Relaxed surfaces of FeGaRh2 (Fm-3m)

Miller indices refer to the conventional cell with roughly a = 6.0 Å. A slab's termination, or an adsorbate's site, needn't be the most stable one. Unless it was free, the lattice is the bulk crystal's, which may come from another functional.

A (110) slab (4 Fe, 4 Ga and 8 Rh atoms, net moment 16.8 μB), relaxed in RPBE:
16
Lattice="4.2998 0 0 0 6.0808 0 0 0 20.7897" pbc="T T F"
Ga 0 3.04 7.038
Fe 0 0 7.177
Rh 2.15 1.525 7.279
Rh 2.15 4.556 7.279
Ga 2.15 0 9.339
Rh 0 1.525 9.317
Fe 2.15 3.04 9.309
Rh 0 4.556 9.317
Fe 0 0 11.481
Rh 2.15 1.515 11.472
Ga 0 3.04 11.451
Rh 2.15 4.566 11.472
Rh 0 1.515 13.51
Rh 0 4.566 13.51
Fe 2.15 3.04 13.613
Ga 2.15 0 13.751

A (110) slab with H added as an adsorbate (8 Fe, 8 Ga, 1 H and 16 Rh atoms, net moment 33.6 μB), relaxed in RPBE with the first 16 atoms held:
33
Lattice="4.2998 6.0808 0 -4.2998 6.0808 0 0 0 20.7897" pbc="T T F"
Ga 0 3.04 5.788
Ga 0 9.121 5.788
Fe 0 0 5.927
Fe 0 6.081 5.927
Rh -2.15 4.556 6.029
Rh 2.15 4.556 6.029
Rh -2.15 7.606 6.029
Rh 2.15 7.606 6.029
Rh 0 1.525 8.067
Fe -2.15 3.04 8.059
Fe 2.15 3.04 8.059
Rh 0 4.556 8.067
Ga -2.15 6.081 8.089
Ga 2.15 6.081 8.089
Rh 0 7.606 8.067
Rh 0 10.637 8.067
Ga 0 3.04 10.201
Rh -2.152 4.568 10.22
Rh 2.151 4.565 10.221
Fe -4.298 6.077 10.232
Fe 0.002 6.084 10.232
Rh -2.149 7.597 10.221
Rh 2.147 7.593 10.22
Ga 0.003 9.121 10.198
Rh -0.003 1.509 12.253
Rh -0.003 4.573 12.252
Rh 0.01 7.623 12.28
Rh 0.009 10.62 12.28
Fe -2.125 3.04 12.387
Fe 2.127 3.04 12.401
Ga -2.151 6.085 12.5
Ga 2.149 6.077 12.5
H -0.469 9.121 13.272

A (110) slab (8 Fe, 8 Ga and 16 Rh atoms, net moment 33.6 μB), relaxed in RPBE with the first 16 atoms held:
32
Lattice="4.2998 6.0808 0 -4.2998 6.0808 0 0 0 20.7897" pbc="T T F"
Ga 0 3.04 5.788
Ga 0 9.121 5.788
Fe 0 0 5.927
Fe 0 6.081 5.927
Rh -2.15 4.556 6.029
Rh 2.15 4.556 6.029
Rh -2.15 7.606 6.029
Rh 2.15 7.606 6.029
Rh 0 1.525 8.067
Fe -2.15 3.04 8.059
Fe 2.15 3.04 8.059
Rh 0 4.556 8.067
Ga -2.15 6.081 8.089
Ga 2.15 6.081 8.089
Rh 0 7.606 8.067
Rh 0 10.637 8.067
Ga 0 3.04 10.202
Rh -2.151 4.567 10.22
Rh 2.151 4.565 10.22
Fe -4.299 6.08 10.231
Fe 0.001 6.082 10.231
Rh -2.149 7.597 10.22
Rh 2.149 7.595 10.22
Ga 0.001 9.121 10.2
Rh 0 1.514 12.259
Rh 0 4.568 12.258
Rh 0.001 7.603 12.259
Rh 0.001 10.64 12.259
Fe -2.145 3.04 12.367
Fe 2.145 3.04 12.369
Ga -2.149 6.082 12.497
Ga 2.151 6.08 12.497
